Relaxed point defects in Ba3Sn2S7 (P21/c)

Each is one defect in a periodic cell, named by the atoms that it adds and removes. Nearby atoms may have rearranged, and its site needn't be the most stable one. Unless it was free, the lattice is the bulk crystal's, which may come from another functional.

Ba in place of one S atom (Ba25S55Sn16, charge +4), relaxed in r2SCAN+rVV10:
96
Lattice="11.0814 -6.7697 -0.0135 11.0814 6.7697 -0.0135 -3.52 0 18.4114" pbc="T T T"
S 13.16 0.512 -0.016
S 20.2 -0.674 0.079
S 9.193 -0.758 0.312
Sn 14.278 -1.517 0.482
S 5.289 -1.616 0.988
S 12.772 3.923 1.198
S 16.413 -1.756 1.491
Ba 4.562 1.604 1.469
Ba 10.89 -5.233 1.837
Ba 15.625 1.856 1.945
Ba 10.821 1.609 1.956
S 7.73 -4.68 2.144
S 7.684 2.147 2.074
S 13.077 -2.938 2.178
Ba 19.189 -1.424 2.916
Ba 7.629 -1.505 2.989
S 2.212 0.405 3.464
Sn 12.969 4.819 3.529
S 13.238 0.346 3.666
Sn 11.999 -1.557 4.087
S 10.844 3.92 4.215
S 10.469 -3.252 4.5
Ba 15.57 -2.737 4.526
S 5.54 0.594 4.531
S 14.801 3.651 4.451
S 16.772 0.149 4.795
S 9.633 -6.28 4.95
S 9.676 0.362 4.872
Sn 7.568 1.446 5.428
Sn 18.612 1.426 5.613
S 7.341 3.809 5.57
S 7.118 -3.026 5.664
Ba 12.447 -5.171 6.214
Ba 12.651 2.078 6.186
S 13.007 -1.331 6.7
S 1.657 -1.344 7.009
Ba 4.829 -1.441 7.089
Ba 9.478 -1.874 7.331
Ba 9.627 4.971 7.288
S 4.117 2.63 7.6
S 7.528 0.638 7.775
Ba 16.218 -0.935 7.922
S 18.894 0.865 8.016
S 15.149 2.136 8.052
S 11.38 -4.113 8.918
Sn 6.046 2.218 8.927
S 11.457 2.681 9.04
Sn 12.636 -2.115 9.077
Sn 6.123 -4.457 9.172
Sn 1.554 -2.03 9.318
S 7.399 4.143 9.39
S 7.312 -2.46 9.524
S 3.652 -1.553 10.207
S 11.008 -0.634 10.203
S 14.507 -1.788 10.426
S -0.118 -0.587 10.358
S 5.843 1.359 11.123
Ba 9.05 1.814 11.116
Ba 9.041 -4.896 11.208
S 16.996 1.115 11.186
Ba 2.679 1.54 11.273
Ba 13.786 1.49 11.288
Ba 5.995 -1.774 12.315
Ba 6.1 4.81 12.254
S 11.425 -3.734 12.723
Sn -0.009 -1.436 12.739
Sn 11.098 -1.412 12.657
S 11.382 3.003 12.725
S 9.007 -0.493 13.353
S 8.974 6.298 13.356
S 1.842 -0.295 13.665
S 12.853 -0.289 13.75
S 3.891 -3.626 13.778
S 3.934 3.137 13.857
S 7.821 -3.853 14.114
S 7.873 2.865 14.095
Sn 5.711 -4.798 14.726
S 16.406 -0.347 14.769
Sn 5.766 2.003 14.814
S 5.447 -0.322 14.947
Ba -0.27 1.406 15.282
Ba 10.758 1.448 15.356
S 10.902 4.541 16.097
Ba 3.041 -1.9 16.272
Ba 7.771 5.277 16.257
Ba 14.096 -1.936 16.381
Ba 7.857 -1.556 16.378
S 10.874 -2.546 16.764
S 5.766 -3.91 17.1
S 2.439 1.338 17.068
S 5.972 2.795 17.187
S 13.239 1.226 17.333
S -1.478 0.622 18.111
Sn -0.318 -1.468 18.331
Sn 4.447 1.245 18.277
Sn 15.38 1.317 18.267

Ba in place of one S atom (Ba25S55Sn16, charge -2), loosely relaxed in r2SCAN+rVV10:
96
Lattice="11.0814 -6.7697 -0.0135 11.0814 6.7697 -0.0135 -3.52 0 18.4114" pbc="T T T"
Sn 14.268 -1.446 0.103
S 9.071 -0.74 0.158
S 20.199 -0.667 0.204
S 12.664 3.82 0.914
S 12.45 -2.68 1.1
S 5.338 -1.61 1.051
S 16.287 -1.894 1.237
Ba 4.522 1.653 1.72
Ba 10.878 1.467 1.912
Ba 15.457 1.937 2.118
S 7.67 2.027 2.121
Ba 10.985 -5.28 2.16
S 7.697 -4.619 2.207
Ba 18.923 -1.613 2.958
Ba 7.897 -1.489 3.048
Sn 12.442 5.102 3.341
S 13.144 0.333 3.427
Sn 12.962 -2.145 3.684
S 2.448 1.386 3.886
S 10.553 3.635 4.164
S 10.64 -2.888 4.31
S 14.459 3.969 4.275
S 5.79 0.387 4.665
S 16.69 0.101 4.806
S 20.548 0.24 4.85
S 9.701 0.407 4.952
Sn 18.545 1.397 5.496
S 7.118 -3.042 5.638
S 7.114 3.754 5.648
Sn 7.687 1.405 5.693
Ba 4.162 2.984 5.677
Ba 12.656 2.003 5.916
Ba 11.878 -5.275 6.382
S 1.466 -1.533 6.894
Ba 4.639 -1.452 6.995
S 13.18 -1.385 6.952
Ba 9.561 -1.761 7.188
Ba 9.5 4.717 7.25
S 18.993 0.925 7.938
S 15.203 2.039 7.944
Ba 16.439 -0.978 7.977
S 7.604 0.702 8.021
S 3.388 1.241 8.099
Sn 5.758 2.432 8.912
S 11.425 2.593 8.944
S 11.155 -3.883 9.048
Sn 6.163 -4.447 9.077
Sn 12.702 -2.088 9.174
Sn 12.553 4.687 9.197
S 7.354 -2.468 9.507
S 7.682 4.36 9.704
S 3.529 -2.004 10.318
S 11.243 -0.471 10.331
S 14.682 -2.139 10.428
S 0.012 -0.495 10.371
Ba 8.964 1.823 10.966
S 16.976 1.128 11.119
Ba 9.012 -4.93 11.206
S 5.854 1.401 11.173
Ba 2.709 1.471 11.184
Ba 13.797 1.607 11.174
Ba 5.98 -1.676 12.238
Ba 6.152 4.829 12.294
S 11.334 3.042 12.624
S 11.433 -3.727 12.708
Sn 0.03 -1.389 12.734
Sn 11.187 -1.382 12.683
S 9.075 -0.45 13.323
S 9.038 6.35 13.443
S 1.88 -0.274 13.699
S 13.014 -0.258 13.679
S 3.896 -3.6 13.803
S 3.92 3.161 13.892
S 7.794 -3.792 14.096
S 7.889 2.888 14.186
Sn 5.712 -4.758 14.77
Sn 5.756 2.026 14.815
S 5.478 -0.311 14.927
S 16.533 -0.325 14.86
Ba -0.238 1.477 15.345
Ba 10.889 1.469 15.285
S 11.002 4.599 16.104
S 10.99 -2.217 16.243
Ba 3.084 -1.856 16.356
Ba 14.157 -1.869 16.409
Ba 7.876 -1.546 16.428
Ba 7.848 5.221 16.43
S 5.779 -3.898 17.124
S 2.334 1.388 17.112
S 5.857 2.85 17.189
S 13.303 1.294 17.376
S 9.728 0.679 18.138
S -1.413 0.612 18.231
Sn 4.35 1.289 18.291
Sn -0.277 -1.516 18.4
Sn 15.422 1.344 18.376

Ba in place of one S atom (Ba25S55Sn16, charge -4), relaxed in r2SCAN+rVV10:
96
Lattice="11.0814 -6.7697 -0.0135 11.0814 6.7697 -0.0135 -3.52 0 18.4114" pbc="T T T"
Sn 14.172 -1.502 0.101
Sn 18.978 1.844 0.135
S 9.009 -0.819 0.234
S 20.07 -0.456 0.209
S 12.695 3.745 0.89
S 5.338 -1.649 1.039
S 12.388 -2.774 1.107
S 16.177 -1.822 1.299
Ba 4.464 1.665 1.72
Ba 10.788 1.435 1.895
Ba 15.39 1.802 2.037
S 7.6 2.074 2.108
Ba 10.866 -5.358 2.246
S 7.433 -4.84 2.899
Ba 18.884 -1.573 2.919
Ba 7.732 -1.699 3.201
Sn 12.503 5.044 3.305
S 13.055 0.291 3.381
Sn 12.884 -2.196 3.677
S 2.422 1.429 3.93
S 10.638 3.568 4.148
S 14.544 3.917 4.232
S 10.57 -2.948 4.358
S 5.715 0.43 4.623
S 20.594 0.075 4.915
S 9.651 0.319 4.906
S 16.581 -0.13 5.062
Sn 18.488 1.353 5.286
Sn 7.664 1.364 5.635
S 7.167 3.701 5.601
Ba 4.176 3.152 5.662
Ba 12.778 1.967 5.889
S 7.065 -3.083 6.084
Ba 11.817 -5.287 6.401
S 1.477 -1.538 6.86
Ba 4.594 -1.35 6.95
S 13.198 -1.311 7.007
Ba 9.523 4.657 7.22
Ba 9.593 -1.729 7.262
S 19.123 0.92 7.854
S 7.548 0.697 7.99
S 15.232 2.18 7.978
S 3.393 1.355 8.074
Ba 16.491 -0.856 8.16
Sn 6.359 -4.317 8.823
Sn 5.789 2.492 8.879
S 11.507 2.557 8.92
S 11.215 -3.879 9.07
Sn 12.736 -2.076 9.202
Sn 12.604 4.669 9.157
S 7.57 -2.471 9.678
S 7.774 4.326 9.717
S 3.562 -1.892 10.283
S 0.048 -0.533 10.328
S 11.246 -0.475 10.345
S 14.664 -2.091 10.526
S 17.025 1.077 10.859
Ba 9.005 1.797 10.946
Ba 9.018 -5.028 11.112
Ba 13.89 1.601 11.133
Ba 2.715 1.493 11.178
S 5.867 1.467 11.156
Ba 6.004 -1.615 12.207
Ba 6.207 4.801 12.287
S 11.37 3.019 12.602
S 11.421 -3.728 12.693
Sn 0.05 -1.413 12.697
Sn 11.182 -1.384 12.701
S 9.095 -0.392 13.347
S 9.056 6.309 13.41
S 3.955 -3.594 13.641
S 1.891 -0.292 13.672
S 12.993 -0.224 13.68
S 7.894 -3.755 13.807
S 3.9 3.233 13.96
S 7.862 2.9 14.271
Sn 5.83 -4.732 14.551
S 16.587 -0.296 14.733
S 5.432 -0.281 14.925
Sn 5.71 2.062 14.88
Ba -0.236 1.438 15.322
Ba 10.905 1.517 15.333
S 10.965 4.651 16.079
S 11.023 -2.275 16.268
Ba 3.119 -2 16.333
Ba 7.878 -1.54 16.305
Ba 14.214 -1.6 16.49
Ba 7.743 5.272 16.538
S 5.972 -3.858 16.78
S 2.291 1.27 17.127
S 13.33 1.432 17.328
S 5.801 2.823 17.263
S 9.615 0.606 18.097
S -1.441 0.578 18.266
Sn 4.292 1.208 18.324
Sn -0.273 -1.537 18.39

Ba in place of one S atom (Ba25S55Sn16, charge +3, atomic moments summing to 0.6 μB), relaxed in r2SCAN+rVV10:
96
Lattice="11.0814 -6.7697 -0.0135 11.0814 6.7697 -0.0135 -3.52 0 18.4114" pbc="T T T"
S 20.118 -0.752 0.116
Sn 14.251 -1.409 0.198
S 9.065 -0.702 0.238
S 5.319 -1.56 0.988
S 12.354 -2.778 1.076
S 12.764 3.989 1.308
Ba 4.513 1.598 1.458
S 15.911 -1.913 1.822
Ba 10.774 -5.383 1.902
Ba 10.792 1.586 1.95
Ba 15.484 1.775 2.087
S 7.628 2.207 2.054
S 7.613 -4.756 2.182
Ba 18.904 -1.452 2.917
Ba 7.689 -1.557 3.003
Sn 12.452 -2.057 3.435
S 13.06 0.223 3.552
S 2.207 0.553 3.585
Sn 12.986 4.917 3.635
S 10.879 3.928 4.241
S 10.47 -3.061 4.273
S 14.837 3.743 4.509
S 5.597 0.53 4.565
Ba 15.461 -3.261 4.895
S 16.642 0.108 4.856
S 20.594 0.34 4.925
S 9.643 0.458 4.873
Sn 7.588 1.443 5.506
Sn 18.532 1.358 5.615
S 7.198 -3.065 5.709
S 7.245 3.807 5.653
Ba 12.744 1.923 6.122
Ba 12.077 -5.095 6.256
S 13.034 -1.406 6.877
S 1.657 -1.246 7.015
Ba 9.623 -1.783 7.238
Ba 4.849 -1.42 7.152
Ba 9.642 4.859 7.263
S 7.578 0.603 7.845
S 4.03 2.311 7.837
Ba 16.174 -0.993 7.932
S 18.889 0.758 8.019
S 15.198 2.105 8.089
Sn 6.071 2.12 9.037
S 11.489 2.665 8.973
S 11.391 -4.047 9.053
Sn 6.202 -4.487 9.162
Sn 12.705 -2.065 9.178
Sn 1.54 -2.02 9.284
S 7.384 4.092 9.407
S 7.416 -2.492 9.478
S 3.618 -1.634 10.272
S 11.081 -0.572 10.268
S -0.131 -0.602 10.363
S 14.592 -1.813 10.537
Ba 9.102 1.812 11.142
Ba 9.11 -4.842 11.242
S 5.925 1.241 11.219
Ba 2.734 1.539 11.239
Ba 13.829 1.537 11.25
S 17.054 1.229 11.263
Ba 6.052 -1.877 12.278
Ba 6.172 4.878 12.267
Sn 11.155 -1.383 12.683
S 11.433 3.041 12.716
S 11.506 -3.705 12.77
Sn 0.01 -1.404 12.753
S 9.037 -0.513 13.366
S 8.996 6.332 13.388
S 1.825 -0.215 13.677
S 12.939 -0.237 13.708
S 3.866 -3.612 13.822
S 4.016 3.133 13.78
S 7.938 2.897 14.095
S 7.811 -3.859 14.229
Sn 5.833 1.984 14.743
Sn 5.674 -4.774 14.797
S 16.459 -0.335 14.802
S 5.485 -0.337 14.863
Ba 10.817 1.422 15.336
Ba -0.311 1.47 15.315
S 10.926 4.507 16.132
Ba 14.151 -1.977 16.229
Ba 3.051 -1.759 16.267
Ba 7.795 5.266 16.304
S 10.979 -2.27 16.42
Ba 7.819 -1.554 16.449
S 2.387 1.473 17.037
S 5.981 2.79 17.123
S 5.594 -3.915 17.162
S 13.103 0.919 17.517
S -1.49 0.586 18.146
S 9.626 0.677 18.274
Sn 15.281 1.236 18.313
Sn 4.394 1.337 18.254
Sn -0.306 -1.505 18.365

Ba in place of one S atom (Ba25S55Sn16, charge +1, atomic moments summing to 0.6 μB), relaxed in r2SCAN+rVV10:
96
Lattice="11.0814 -6.7697 -0.0135 11.0814 6.7697 -0.0135 -3.52 0 18.4114" pbc="T T T"
S 20.119 -0.707 0.126
Sn 14.222 -1.343 0.211
S 9.019 -0.683 0.244
S 5.299 -1.268 1
Ba 4.266 1.894 1.054
S 12.506 -2.784 1.162
S 12.838 3.935 1.3
S 16.12 -1.753 1.576
Ba 10.789 -5.256 1.962
Ba 10.785 1.544 1.97
S 7.459 2.193 2.085
S 7.625 -4.733 2.198
Ba 15.486 1.71 2.152
Ba 7.784 -1.577 3.038
Ba 19.033 -1.459 2.969
S 13.057 0.241 3.491
S 2.307 0.566 3.481
Sn 13.037 4.941 3.599
Sn 12.823 -2.174 3.722
S 10.544 -2.962 4.218
S 10.901 3.998 4.19
Ba 4.767 3.034 4.474
S 14.863 3.768 4.518
S 16.729 0.034 4.78
S 5.893 0.242 4.788
S 9.796 0.46 4.897
S 9.561 -6.406 4.992
Sn 18.548 1.325 5.63
S 7.126 -3.122 5.688
Sn 7.785 1.354 5.738
S 7.391 3.719 5.667
Ba 12.684 1.939 6.054
Ba 12.22 -4.939 6.176
S 1.669 -1.181 7.034
S 12.796 -1.173 6.997
Ba 9.596 -1.87 7.165
Ba 4.877 -1.476 7.237
S 3.959 2.572 7.362
Ba 9.619 4.921 7.361
Ba 16.061 -1.168 7.724
S 18.791 0.677 8.041
S 7.836 0.595 8.058
S 15.112 2.038 8.109
S 11.347 -4.062 9.026
Sn 5.886 1.998 9.046
S 11.476 2.695 8.971
Sn 6.112 -4.584 9.184
Sn 12.602 -2.043 9.203
Sn 1.555 -2.01 9.27
S 7.265 4.027 9.398
S 7.332 -2.572 9.459
S 3.609 -1.624 10.31
S -0.107 -0.577 10.374
S 11.042 -0.556 10.389
S 14.556 -1.91 10.49
Ba 9.007 1.813 11.098
Ba 9.062 -4.866 11.196
Ba 13.789 1.495 11.246
S 17.01 1.212 11.327
Ba 2.727 1.553 11.297
S 5.906 1.27 11.441
Ba 6.118 4.829 12.23
Ba 6.044 -1.828 12.299
S 11.441 -3.717 12.749
Sn -0.003 -1.418 12.736
S 11.385 3.024 12.682
Sn 11.122 -1.385 12.756
S 9.016 -0.498 13.447
S 8.973 6.302 13.366
S 1.805 -0.242 13.699
S 3.847 -3.605 13.825
S 12.934 -0.259 13.76
S 3.96 3.173 13.869
S 7.902 2.893 14.144
S 7.801 -3.85 14.212
Sn 5.785 1.966 14.749
Sn 5.663 -4.769 14.781
S 16.448 -0.33 14.795
S 5.472 -0.357 14.938
Ba -0.361 1.452 15.264
Ba 10.805 1.461 15.32
S 10.919 4.537 16.137
Ba 14.139 -1.902 16.339
Ba 3.036 -1.792 16.308
Ba 7.752 5.221 16.302
S 10.984 -2.329 16.465
Ba 7.818 -1.593 16.496
S 2.411 1.492 16.895
S 5.625 -3.9 17.152
S 5.916 2.788 17.164
S 13.133 1.142 17.455
S -1.63 0.547 18.056
S 9.583 0.712 18.203
Sn 4.309 1.342 18.288
Sn 15.294 1.285 18.333
Sn -0.309 -1.468 18.375

Ba in place of one S atom (Ba25S55Sn16, charge -1, atomic moments summing to 0.7 μB), relaxed in r2SCAN+rVV10:
96
Lattice="11.0814 -6.7697 -0.0135 11.0814 6.7697 -0.0135 -3.52 0 18.4114" pbc="T T T"
Sn 3.249 -1.466 0.001
Sn 14.242 -1.389 0.096
S 9.08 -0.706 0.168
S 20.184 -0.66 0.197
S 12.449 -2.691 1.076
S 5.338 -1.536 1.069
S 12.691 3.991 1.141
S 16.243 -1.813 1.267
Ba 4.499 1.733 1.677
Ba 10.886 1.512 1.92
Ba 10.901 -5.269 2.078
Ba 15.478 1.868 2.095
S 7.662 2.075 2.12
S 7.673 -4.617 2.187
Ba 18.884 -1.576 2.949
Ba 7.894 -1.489 3.038
S 13.134 0.253 3.456
Sn 12.966 -2.196 3.639
Sn 12.738 5.061 3.586
S 2.35 0.995 3.81
S 10.67 3.743 4.173
S 10.661 -2.916 4.286
S 14.663 3.833 4.416
S 5.774 0.338 4.654
S 16.684 0.146 4.793
S 20.536 0.243 4.829
S 9.715 0.488 4.932
Sn 18.548 1.419 5.503
S 7.067 3.746 5.619
S 7.169 -3.017 5.658
Sn 7.655 1.398 5.676
Ba 4.134 2.828 5.654
Ba 12.702 1.922 5.992
Ba 11.819 -5.276 6.409
S 1.484 -1.541 6.892
S 13.191 -1.443 6.919
Ba 9.586 -1.714 7.19
Ba 4.727 -1.459 7.151
Ba 9.495 4.699 7.231
Ba 16.416 -0.992 7.909
S 18.993 0.89 7.931
S 7.564 0.69 7.996
S 15.206 2.025 7.99
S 3.334 1.23 8.092
Sn 5.743 2.459 8.901
S 11.414 2.595 8.938
S 11.118 -3.873 9.043
Sn 6.184 -4.486 9.096
Sn 12.715 -2.122 9.155
Sn 12.545 4.685 9.2
S 7.337 -2.473 9.478
S 7.647 4.335 9.66
S 3.51 -1.991 10.341
S 11.275 -0.469 10.288
S 14.697 -2.163 10.401
S -0.008 -0.504 10.361
Ba 8.961 1.816 10.954
S 5.849 1.395 11.139
Ba 9.022 -4.921 11.217
S 16.998 1.14 11.157
Ba 2.71 1.449 11.194
Ba 13.809 1.612 11.181
Ba 5.998 -1.683 12.232
Ba 6.152 4.833 12.282
Sn 11.196 -1.373 12.644
S 11.33 3.036 12.619
S 11.452 -3.716 12.686
Sn 0.02 -1.398 12.729
S 9.074 -0.465 13.283
S 9.037 6.35 13.444
S 1.854 -0.277 13.717
S 13.014 -0.256 13.661
S 3.895 -3.583 13.803
S 3.927 3.164 13.885
S 7.801 -3.787 14.111
S 7.893 2.889 14.172
Sn 5.709 -4.749 14.762
Sn 5.763 2.031 14.81
S 5.461 -0.304 14.913
S 16.526 -0.315 14.852
Ba 10.866 1.445 15.263
Ba -0.244 1.521 15.321
S 10.972 -2.145 16.241
S 10.969 4.554 16.153
Ba 3.069 -1.838 16.349
Ba 14.151 -1.865 16.385
Ba 7.845 -1.534 16.416
Ba 7.843 5.249 16.408
S 5.753 -3.89 17.124
S 2.331 1.447 17.126
S 5.888 2.86 17.187
S 13.271 1.287 17.367
S -1.42 0.65 18.194
S 9.688 0.739 18.153
Sn 4.36 1.32 18.291
Sn 15.392 1.344 18.351

Ba in place of one Sn atom (Ba25S56Sn15, charge -2), relaxed in r2SCAN+rVV10:
96
Lattice="11.0814 -6.7697 -0.0135 11.0814 6.7697 -0.0135 -3.52 0 18.4114" pbc="T T T"
Sn 3.181 -1.354 0.032
Sn 14.186 -1.395 0.129
S 8.882 -0.677 0.14
S 20.066 -0.715 0.186
S 16.359 -1.392 1.047
S 5.265 -1.359 1.087
S 12.743 3.906 1.199
S 12.715 -2.792 1.329
Ba 10.801 -5.158 1.923
Ba 4.367 1.959 1.941
Ba 10.759 1.48 1.97
Ba 15.521 1.845 1.956
S 7.638 -4.568 2.145
S 7.624 2.179 2.135
Ba 18.791 -1.498 3.039
Ba 7.731 -1.479 3.06
S 2.067 0.294 3.396
S 13.167 0.365 3.428
Sn 12.882 4.732 3.559
S 10.747 -2.979 4.237
Sn 12.85 -1.814 4.311
S 10.788 3.819 4.253
S 14.781 -3.187 4.523
S 14.765 3.651 4.471
S 16.721 0.308 4.604
S 5.616 0.309 4.655
S 9.56 -6.377 4.859
S 9.577 0.434 4.898
Sn 7.497 1.405 5.58
Sn 18.59 1.382 5.592
S 7.238 -3.054 5.66
S 7.33 3.747 5.738
Ba 12.613 -5.022 6.056
Ba 12.636 1.871 6.111
S 12.763 -1.247 6.778
Ba 15.946 -1.488 7.097
S 1.755 -1.284 7.059
Ba 9.671 -1.905 7.224
Ba 4.922 -1.548 7.194
Ba 9.692 5.085 7.26
S 18.496 0.434 7.925
S 7.529 0.513 7.916
S 15.08 2.146 7.999
S 10.738 -4.567 8.336
S 3.893 1.909 8.371
S 11.409 2.737 9.011
Sn 6.028 -4.723 9.154
Sn 6.115 2.049 9.188
S 7.298 -2.697 9.312
Sn 1.611 -2.055 9.304
S 7.484 3.978 9.435
Ba 12.827 -2.749 9.584
S 15.177 -1.124 10.044
S 10.991 -0.488 10.345
S 3.649 -1.938 10.454
S 0.174 -0.533 10.59
Ba 9.158 -4.976 10.887
Ba 13.872 1.462 11.163
Ba 9.161 1.854 11.215
S 6.109 1.097 11.373
S 17.145 1.489 11.452
Ba 3.042 1.007 11.702
Ba 6.106 5.05 12.146
Ba 6.265 -2.02 12.23
S 11.536 -3.716 12.445
Sn 11.091 -1.338 12.612
S 11.519 3.008 12.832
Sn 0.024 -1.453 12.923
S 8.992 -0.526 13.447
S 9.021 6.366 13.408
S 12.929 -0.285 13.682
S 3.983 3.234 13.798
S 3.983 -3.565 13.892
S 1.758 -0.303 14.057
S 7.912 2.928 14.162
S 7.896 -3.838 14.285
S 5.345 -0.304 14.736
Sn 5.786 2.02 14.74
Sn 5.763 -4.757 14.862
S 16.488 -0.313 14.856
Ba 10.737 -5.091 15.273
Ba 10.788 1.355 15.37
S 10.89 -2.051 16.233
S 10.887 4.438 16.275
Ba 3.039 -1.944 16.448
Ba 14.077 -1.817 16.353
Ba 7.737 -1.467 16.448
Ba 7.788 5.248 16.384
S 5.873 2.792 17.138
S 5.878 -3.961 17.243
S 13.33 1.586 17.204
S 2.171 1.732 17.219
S -1.549 0.674 18.096
S 9.512 0.692 18.184
Sn 15.353 1.333 18.345
Sn 4.217 1.409 18.301

Ba in place of one Sn atom (Ba25S56Sn15, charge -1, atomic moments summing to 0.6 μB), loosely relaxed in r2SCAN+rVV10:
96
Lattice="11.0814 -6.7697 -0.0135 11.0814 6.7697 -0.0135 -3.52 0 18.4114" pbc="T T T"
Sn 3.184 -1.346 0.029
S 8.864 -0.691 0.126
Sn 14.178 -1.393 0.152
S 20.063 -0.72 0.172
S 16.358 -1.352 1.053
S 5.274 -1.332 1.069
S 12.75 3.911 1.204
S 12.744 -2.794 1.408
Ba 10.814 -5.17 1.932
Ba 15.522 1.847 1.938
Ba 10.753 1.47 1.961
Ba 4.372 1.944 1.956
S 7.654 -4.574 2.139
S 7.622 2.155 2.149
Ba 18.812 -1.517 3.012
Ba 7.731 -1.484 3.055
S 2.075 0.3 3.425
S 13.177 0.376 3.433
Sn 12.879 4.739 3.557
Sn 12.874 -1.83 4.242
S 10.787 3.801 4.241
S 10.761 -2.977 4.272
S 14.808 -3.182 4.539
S 14.754 3.642 4.471
S 5.589 0.285 4.649
S 16.755 0.31 4.58
S 9.592 -6.384 4.855
S 9.568 0.438 4.909
Sn 7.471 1.383 5.556
Sn 18.625 1.39 5.55
S 7.277 -3.046 5.681
S 7.285 3.724 5.697
Ba 12.613 -4.992 6.075
Ba 12.626 1.846 6.106
S 12.797 -1.265 6.771
Ba 15.969 -1.464 7.04
S 1.732 -1.248 7.051
Ba 9.703 -1.842 7.25
Ba 4.901 -1.578 7.154
Ba 9.672 4.979 7.193
S 18.577 0.446 7.891
S 7.499 0.496 7.905
S 15.082 2.116 7.967
S 3.894 2.026 8.387
S 10.84 -4.436 8.474
S 11.41 2.758 9.009
Sn 6.056 -4.731 9.055
Sn 6.122 2.046 9.175
Sn 1.581 -2.011 9.292
S 7.309 -2.727 9.366
S 7.461 3.997 9.418
Ba 12.918 -2.661 9.602
S 15.267 -0.964 10.157
S 11.036 -0.432 10.342
S 3.646 -1.919 10.411
S 0.147 -0.531 10.615
Ba 9.132 -4.992 10.939
Ba 13.773 1.605 11.207
Ba 9.164 1.847 11.208
S 17.032 1.231 11.294
S 6.099 1.153 11.382
Ba 3.003 1.021 11.7
Ba 6.238 -1.972 12.227
Ba 6.224 4.874 12.25
S 11.539 -3.698 12.439
Sn 11.089 -1.324 12.604
S 11.462 3.018 12.872
Sn 0.001 -1.443 12.956
S 8.982 -0.534 13.433
S 8.987 6.352 13.435
S 12.925 -0.283 13.682
S 3.985 3.22 13.818
S 4.004 -3.577 13.855
S 1.742 -0.299 14.077
S 7.881 -3.861 14.173
S 7.912 2.871 14.218
S 5.311 -0.318 14.731
Sn 5.772 -4.791 14.825
S 16.493 -0.344 14.823
Sn 5.767 1.999 14.803
Ba 10.727 -5.087 15.276
Ba 10.775 1.336 15.39
S 10.86 -2.062 16.255
S 10.873 4.424 16.282
Ba 3.031 -1.977 16.44
Ba 14.068 -1.808 16.365
Ba 7.715 -1.472 16.414
Ba 7.782 5.231 16.42
S 5.912 -3.996 17.202
S 13.344 1.604 17.191
S 2.148 1.793 17.241
S 5.861 2.776 17.178
S -1.555 0.679 18.094
S 9.479 0.674 18.186
Sn 15.364 1.332 18.333
Sn 4.181 1.388 18.312

Sn in place of one S atom (Ba24S55Sn17, charge -2), loosely relaxed in r2SCAN+rVV10:
96
Lattice="11.0814 -6.7697 -0.0135 11.0814 6.7697 -0.0135 -3.52 0 18.4114" pbc="T T T"
Sn 3.336 -1.276 0.055
S 20.067 -0.669 0.149
S 10.195 -1.204 0.765
Sn 11.956 -2.966 0.878
S 5.479 -1.309 1.006
S 16.247 -1.413 1.065
S 12.948 3.959 1.259
Ba 10.854 1.604 1.813
Ba 15.509 1.687 1.972
Ba 4.6 1.859 2.095
S 7.745 1.925 2.075
S 7.692 -4.634 2.182
Ba 10.726 -5.766 2.284
Ba 18.705 -1.705 2.938
Ba 8.035 -1.548 3.006
Sn 12.806 -2.117 3.439
S 13.097 0.278 3.544
Sn 13.011 4.731 3.639
S 2.287 0.289 3.678
S 10.84 3.869 4.184
S 10.745 -3.112 4.414
S 14.691 -3.152 4.541
S 16.702 0.145 4.64
S 14.798 3.522 4.567
S 5.772 0.099 4.677
S 20.57 0.238 5.006
S 9.703 0.438 5.009
S 7.175 -3.108 5.633
Sn 7.567 1.311 5.579
Sn 18.52 1.325 5.563
S 7.196 3.639 5.668
Ba 12.585 1.822 6.098
Ba 12.628 -4.838 6.194
S 12.709 -1.255 7.036
S 1.602 -1.199 7.044
Ba 15.879 -1.616 7.14
Ba 9.584 -1.943 7.183
Ba 4.821 -1.558 7.179
Ba 9.564 4.797 7.22
S 18.662 0.497 7.943
S 7.704 0.556 8.002
S 4.045 1.806 8.069
S 15.062 1.927 8.065
S 11.381 -4.077 9.04
S 11.415 2.704 8.997
Sn 6.108 2.004 9.138
Sn 17.146 1.99 9.114
Sn 1.469 -1.978 9.28
Sn 12.566 -2.011 9.277
S 7.269 -2.729 9.376
S 7.266 4.08 9.402
S 14.665 -1.897 10.303
S 3.533 -1.757 10.35
S 11.025 -0.533 10.431
S -0.139 -0.558 10.457
Ba 9.058 -4.856 11.209
Ba 13.803 1.572 11.15
Ba 9.105 1.959 11.169
S 17.012 1.199 11.347
Ba 2.763 1.579 11.255
S 5.965 1.268 11.389
Ba 6.068 -1.828 12.199
Ba 6.052 4.884 12.276
S 11.446 -3.675 12.718
S 11.469 3.145 12.741
Sn 11.17 -1.34 12.837
Sn 0.006 -1.3 12.867
S 9.034 -0.351 13.316
S 8.978 6.388 13.477
S 13.051 -0.169 13.641
S 3.92 -3.592 13.72
S 1.815 -0.102 13.785
S 3.925 3.225 13.877
S 7.837 -3.739 14.105
S 7.867 2.942 14.166
Sn 5.733 -4.721 14.738
S 5.354 -0.255 14.786
S 16.558 -0.285 14.86
Sn 5.734 2.094 14.9
Ba 10.918 1.501 15.333
Ba 10.781 -5.07 15.448
S 10.985 -1.873 15.979
Ba 3.024 -1.907 16.236
Ba 7.842 -1.265 16.213
S 10.93 4.636 16.229
Ba 14.131 -1.819 16.447
Ba 7.801 5.207 16.465
S 5.774 -3.777 17.029
S 5.811 2.797 17.238
S 13.373 1.636 17.263
S 1.984 2.094 17.439
S 9.691 0.856 18.097
Sn 4.057 0.973 18.147
S -1.528 0.692 18.319
Sn 15.457 1.459 18.315
Sn 10.605 -1.399 18.359
